Relaxed structures: P63/mmc MoSe2(0001) on I-42m Ag2ZnSnS4(001)

10 cells of MoSe2(0001) on 3 of Ag2ZnSnS4(001), with [1-100] along [100]; the film is strained by −1.2% and −4.9% in the plane and +1.9% along its normal. The learned potential PET-MAD placed the film on the substrate, for up to three pairs of terminations. DFT then relaxed up to 6 Å on each side of the interface, with the rest of the substrate held and the rest of the film rigid, and the same atoms of each slab alone.

The strained slab of P63/mmc MoSe2(0001) alone (40 Mo and 80 Se atoms), relaxed in r2SCAN+rVV10:
120
Lattice="5.4507 0 0 0 16.352 0 0 0 38.4" pbc="T T F"
Se 5.358 0.358 7.493
Se 2.633 1.993 7.492
Se 5.358 3.628 7.492
Se 2.633 5.263 7.492
Se 5.358 6.898 7.492
Se 2.633 8.534 7.492
Se 5.358 10.169 7.492
Se 2.633 11.804 7.492
Se 5.358 13.44 7.493
Se 2.633 15.075 7.492
Mo 1.739 0.358 9.183
Mo 4.464 1.993 9.183
Mo 1.739 3.628 9.183
Mo 4.464 5.263 9.183
Mo 1.739 6.899 9.183
Mo 4.464 8.534 9.183
Mo 1.739 10.169 9.183
Mo 4.464 11.804 9.183
Mo 1.739 13.44 9.183
Mo 4.464 15.075 9.183
Se 5.358 0.358 10.875
Se 2.632 1.993 10.876
Se 5.358 3.628 10.875
Se 2.632 5.263 10.875
Se 5.358 6.898 10.875
Se 2.632 8.534 10.876
Se 5.358 10.169 10.875
Se 2.632 11.804 10.875
Se 5.358 13.44 10.875
Se 2.632 15.075 10.876
Se 1.692 0.353 14.162
Se 4.418 1.988 14.162
Se 1.692 3.623 14.162
Se 4.418 5.259 14.162
Se 1.692 6.894 14.162
Se 4.418 8.529 14.162
Se 1.692 10.164 14.162
Se 4.418 11.799 14.162
Se 1.692 13.435 14.162
Se 4.418 15.07 14.162
Mo 5.311 0.353 15.855
Mo 2.585 1.988 15.855
Mo 5.311 3.623 15.855
Mo 2.585 5.258 15.855
Mo 5.311 6.894 15.855
Mo 2.585 8.529 15.855
Mo 5.311 10.164 15.855
Mo 2.585 11.799 15.855
Mo 5.311 13.434 15.855
Mo 2.585 15.07 15.855
Se 1.692 0.353 17.548
Se 4.417 1.988 17.548
Se 1.692 3.624 17.548
Se 4.417 5.259 17.548
Se 1.692 6.894 17.548
Se 4.417 8.529 17.548
Se 1.692 10.164 17.548
Se 4.417 11.8 17.548
Se 1.692 13.435 17.548
Se 4.417 15.07 17.548
Se 5.326 0.356 20.847
Se 2.6 1.992 20.847
Se 5.326 3.627 20.847
Se 2.6 5.262 20.847
Se 5.326 6.897 20.847
Se 2.6 8.533 20.847
Se 5.326 10.168 20.847
Se 2.6 11.803 20.847
Se 5.326 13.438 20.847
Se 2.6 15.073 20.847
Mo 1.707 0.356 22.538
Mo 4.432 1.991 22.538
Mo 1.707 3.626 22.538
Mo 4.432 5.261 22.538
Mo 1.707 6.896 22.538
Mo 4.432 8.532 22.538
Mo 1.707 10.167 22.538
Mo 4.432 11.802 22.538
Mo 1.707 13.437 22.538
Mo 4.432 15.072 22.538
Se 5.327 0.355 24.232
Se 2.602 1.99 24.232
Se 5.327 3.625 24.232
Se 2.602 5.261 24.232
Se 5.327 6.896 24.232
Se 2.602 8.531 24.232
Se 5.327 10.166 24.232
Se 2.602 11.801 24.232
Se 5.327 13.437 24.232
Se 2.602 15.072 24.232
Se 1.665 0.358 27.54
Se 4.39 1.993 27.54
Se 1.665 3.628 27.54
Se 4.39 5.263 27.54
Se 1.665 6.899 27.54
Se 4.39 8.534 27.54
Se 1.665 10.169 27.54
Se 4.39 11.804 27.54
Se 1.665 13.439 27.54
Se 4.39 15.075 27.54
Mo 5.282 0.358 29.222
Mo 2.557 1.994 29.222
Mo 5.282 3.629 29.222
Mo 2.557 5.264 29.222
Mo 5.282 6.899 29.222
Mo 2.557 8.534 29.222
Mo 5.282 10.169 29.222
Mo 2.557 11.805 29.222
Mo 5.282 13.44 29.222
Mo 2.557 15.075 29.222
Se 1.665 0.36 30.912
Se 4.39 1.995 30.912
Se 1.665 3.63 30.912
Se 4.39 5.265 30.912
Se 1.665 6.9 30.912
Se 4.39 8.536 30.912
Se 1.665 10.171 30.912
Se 4.39 11.806 30.912
Se 1.665 13.441 30.912
Se 4.39 15.076 30.912
